Relaxed crystal structures

Pt3Ag5 (R-3m), relaxed in r2SCAN:
{"group": "R-3m", "cell": {"a": 5.653, "c": 14.126}, "sites": [["Pt", "9d", 0.5, 0, 0.5], ["Ag", "3a", 0, 0, 0], ["Ag", "3b", 0, 0, 0.5], ["Ag", "9e", 0.5, 0, 0]]}

NaPt5Be4 (P4/mmm), relaxed in r2SCAN:
{"group": "P4/mmm", "cell": {"a": 2.788, "c": 16.252}, "sites": [["Na", "1a", 0, 0, 0], ["Pt", "1d", 0.5, 0.5, 0.5], ["Pt", "2h", 0.5, 0.5, 0.1452], ["Pt", "2h", 0.5, 0.5, 0.3237], ["Be", "2g", 0, 0, 0.2245], ["Be", "2g", 0, 0, 0.409]]}

AcPtAl3 (I4mm), relaxed in r2SCAN:
{"group": "I4mm", "cell": {"a": 4.436, "c": 10.867}, "sites": [["Ac", "2a", 0, 0, 0], ["Pt", "2a", 0, 0, 0.3623], ["Al", "2a", 0, 0, 0.5951], ["Al", "4b", 0, 0.5, 0.2487]]}

NaPt5Be4 (Pmmm), relaxed in r2SCAN:
{"group": "Pmmm", "cell": {"a": 3.838, "b": 3.832, "c": 10.476}, "sites": [["Na", "1a", 0, 0, 0], ["Pt", "2r", 0, 0.5, 0.2359], ["Pt", "2s", 0.5, 0, 0.235], ["Pt", "1g", 0, 0.5, 0.5], ["Be", "2q", 0, 0, 0.3621], ["Be", "2t", 0.5, 0.5, 0.3613]]}

NaPt3Be2 (P4/mmm), relaxed in r2SCAN:
{"group": "P4/mmm", "cell": {"a": 2.776, "c": 10.478}, "sites": [["Na", "1a", 0, 0, 0], ["Pt", "1d", 0.5, 0.5, 0.5], ["Pt", "2h", 0.5, 0.5, 0.224], ["Be", "2g", 0, 0, 0.3522]]}

LiPt3Be2 (P4/mmm), relaxed in r2SCAN:
{"group": "P4/mmm", "cell": {"a": 2.838, "c": 8.65}, "sites": [["Li", "1a", 0, 0, 0], ["Pt", "1d", 0.5, 0.5, 0.5], ["Pt", "2h", 0.5, 0.5, 0.1775], ["Be", "2g", 0, 0, 0.3289]]}
